Relaxed crystal structures

Ti2GeSi (P21/m), relaxed in PBEsol:
{"group": "P2_1/m", "cell": {"a": 5.013, "b": 3.662, "c": 6.56, "beta": 90.21}, "sites": [["Ti", "2e", 0.127, 0.25, 0.1682], ["Ti", "2e", 0.363, 0.25, 0.6864], ["Ge", "2e", 0.8372, 0.25, 0.5503], ["Si", "2e", 0.644, 0.25, 0.043]]}
